Relaxed structures from a DFT study of Ge on Si's site next to N on Si's site in Si (Fd-3m)

They can include metastable forms, forms that only their symmetry keeps from distorting, and reference structures, such as a clean host or a free molecule. Many lattices were held, and may come from another functional. Learned potentials proposed many of the starting structures, and made any amorphous part.

A supercell with the defect (1 Ge, 1 N and 214 Si atoms, net moment 1 μB), relaxed in HSE06:
216
Lattice="16.3327 0 0 0 0 16.3327 0 -16.3327 0" pbc="T T T"
Si 0.682 -15.656 0.681
Si 6.118 -15.66 0.684
Si 11.563 -15.653 0.693
Si 3.398 -12.94 0.681
Si 8.845 -12.932 0.683
Si 14.293 -12.924 0.693
Si 0.685 -10.198 0.691
Si 6.125 -10.212 0.677
Si 11.571 -10.206 0.682
Si 3.405 -7.49 0.663
Si 8.851 -7.486 0.676
Si 14.298 -7.478 0.684
Si 0.684 -4.763 0.673
Si 6.129 -4.766 0.663
Si 11.579 -4.759 0.68
Si 3.403 -2.045 0.673
Si 8.837 -2.046 0.69
Si 14.295 -2.042 0.682
Si 4.755 -14.3 2.049
Si 15.654 -14.296 2.047
Si 7.484 -11.572 2.044
Si 4.763 -8.854 2.035
Si 10.211 -8.846 2.043
Si 2.047 -6.133 2.026
Si 7.492 -6.124 2.035
Si 12.939 -6.115 2.049
Si 4.771 -3.408 2.027
Si 15.659 -3.404 2.041
Si 2.043 -0.688 2.041
Si 12.935 -0.683 2.047
Si 10.202 -14.291 2.051
Si 2.037 -11.595 2.057
Si 12.929 -11.564 2.051
Si 15.657 -8.836 2.052
Si 10.234 -3.397 2.057
Si 7.475 -0.685 2.052
Si 3.396 -15.667 3.417
Si 8.843 -15.66 3.41
Si 14.294 -15.655 3.406
Si 0.684 -12.976 3.445
Si 6.124 -12.94 3.404
Si 11.569 -12.93 3.41
Si 3.405 -10.225 3.399
Si 8.851 -10.212 3.403
Si 14.298 -10.204 3.409
Si 0.692 -7.477 3.411
Si 6.134 -7.496 3.393
Si 11.579 -7.485 3.404
Si 3.421 -4.783 3.377
Si 8.864 -4.767 3.398
Si 14.305 -4.756 3.417
Si 0.69 -2.051 3.405
Si 6.116 -2.052 3.411
Si 11.615 -2.046 3.444
Si 2.069 -3.429 4.738
Si 2.029 -14.373 4.839
Si 7.478 -14.3 4.773
Si 12.932 -14.294 4.765
Si 4.758 -11.591 4.769
Si 10.208 -11.57 4.771
Si 15.656 -11.577 4.767
Si 2.047 -8.861 4.755
Si 7.493 -8.854 4.764
Si 12.939 -8.839 4.774
Si 4.776 -6.137 4.75
Si 10.229 -6.12 4.769
Si 15.666 -6.11 4.778
Si 7.501 -3.408 4.755
Si 13.012 -3.391 4.839
Si 4.749 -0.694 4.778
Si 10.216 -0.683 4.767
Si 15.657 -0.686 4.763
Si 6.111 -15.666 6.132
Si 11.578 -15.66 6.126
Si 3.392 -12.959 6.135
Si 8.847 -12.939 6.128
Si 14.298 -12.939 6.126
Si 0.685 -10.214 6.125
Si 6.129 -10.226 6.122
Si 11.577 -10.208 6.129
Si 3.422 -7.511 6.106
Si 8.864 -7.49 6.122
Si 14.306 -7.472 6.132
Si 0.721 -4.757 6.131
Si 6.15 -4.782 6.106
Si 11.597 -4.754 6.135
Si 3.395 -2.081 6.132
Si 8.854 -2.045 6.125
Si 0.671 -15.787 6.235
Si 14.425 -2.033 6.235
Si 4.688 -14.373 7.498
Si 10.213 -14.296 7.488
Si 15.652 -14.307 7.492
Si 2.039 -11.581 7.489
Si 7.471 -11.595 7.491
Si 12.936 -11.575 7.49
Si 4.772 -8.862 7.48
Si 10.233 -8.832 7.491
Si 15.66 -8.847 7.485
Si 2.069 -6.151 7.458
Si 7.501 -6.133 7.481
Si 13.012 -6.05 7.497
Si 4.79 -3.429 7.459
Si 10.22 -3.4 7.489
Si 7.486 -0.688 7.484
Si 12.948 -0.68 7.492
Si 15.995 -3.263 7.626
Si 1.9 -1.023 7.628
N 1.016 -2.38 8.508
Si 8.846 -15.656 8.845
Si 14.239 -15.599 8.842
Si 6.083 -12.976 8.843
Si 3.403 -10.215 8.843
Si 8.836 -10.198 8.842
Si 14.295 -10.207 8.847
Si 0.691 -7.482 8.837
Si 6.116 -7.477 8.836
Si 11.615 -7.444 8.842
Si 3.396 -4.757 8.806
Si 8.855 -4.764 8.843
Si 6.122 -2.052 8.838
Si 3.292 -15.786 8.857
Si 0.677 -12.942 8.851
Si 11.55 -12.911 8.851
Si 14.425 -4.654 8.854
Si 11.581 -2.038 8.85
Si 1.901 -3.263 9.865
Si 2.036 -14.308 10.208
Si 7.48 -14.296 10.206
Si 12.9 -14.26 10.229
Si 4.76 -11.577 10.205
Si 10.192 -11.552 10.211
Si 15.652 -11.57 10.208
Si 2.043 -8.848 10.201
Si 7.476 -8.836 10.204
Si 12.935 -8.841 10.205
Si 4.75 -6.11 10.195
Si 10.216 -6.121 10.205
Si 15.656 -6.125 10.203
Si 7.487 -3.404 10.201
Si 12.948 -3.397 10.207
Si 4.764 -0.685 10.204
Si 10.209 -0.681 10.208
Ge 15.569 -0.594 10.291
Si 0.672 -4.654 11.436
Si 3.292 -2.032 11.435
Si 6.122 -15.655 11.567
Si 0.685 -15.599 11.621
Si 11.553 -15.644 11.577
Si 3.401 -12.94 11.56
Si 8.834 -12.924 11.568
Si 14.283 -12.914 11.578
Si 0.681 -10.207 11.566
Si 6.118 -10.204 11.561
Si 11.563 -10.195 11.568
Si 3.395 -7.472 11.554
Si 8.844 -7.477 11.561
Si 14.294 -7.483 11.566
Si 6.111 -4.756 11.555
Si 11.579 -4.762 11.561
Si 8.846 -2.043 11.566
Si 14.241 -2.045 11.618
Si 2.03 -6.05 12.849
Si 4.688 -3.39 12.848
Si 4.762 -14.294 12.927
Si 10.193 -14.285 12.937
Si 2.038 -11.575 12.924
Si 7.476 -11.563 12.931
Si 12.923 -11.552 12.937
Si 4.754 -8.839 12.921
Si 10.202 -8.836 12.93
Si 15.655 -8.841 12.925
Si 7.478 -6.115 12.921
Si 12.933 -6.123 12.927
Si 10.213 -3.399 12.924
Si 15.653 -3.397 12.912
Si 2.035 -0.679 12.913
Si 7.479 -0.683 12.925
Si 15.631 -14.261 12.96
Si 12.901 -0.66 12.959
Si 0.685 -7.444 14.246
Si 6.082 -2.046 14.244
Si 3.402 -15.66 14.282
Si 8.834 -15.654 14.297
Si 14.283 -15.643 14.306
Si 0.677 -12.911 14.31
Si 6.118 -12.93 14.292
Si 11.565 -12.926 14.295
Si 3.398 -10.208 14.282
Si 8.846 -10.206 14.289
Si 14.293 -10.194 14.297
Si 6.124 -7.484 14.282
Si 11.569 -7.479 14.291
Si 3.393 -4.753 14.263
Si 8.847 -4.759 14.282
Si 14.299 -4.763 14.282
Si 0.677 -2.037 14.279
Si 11.551 -2.037 14.309
Si 2.039 -14.297 15.646
Si 2.037 -8.832 15.627
Si 7.483 -8.845 15.649
Si 4.758 -6.119 15.631
Si 15.656 -6.122 15.644
Si 2.039 -3.4 15.64
Si 7.47 -3.397 15.626
Si 12.936 -3.398 15.646
Si 4.761 -0.684 15.643
Si 7.477 -14.291 15.658
Si 12.923 -14.284 15.667
Si 4.756 -11.57 15.652
Si 10.205 -11.566 15.656
Si 15.649 -11.552 15.669
Si 12.929 -8.836 15.658
Si 10.208 -6.117 15.651
Si 10.192 -0.677 15.669
Si 15.652 -0.68 15.651
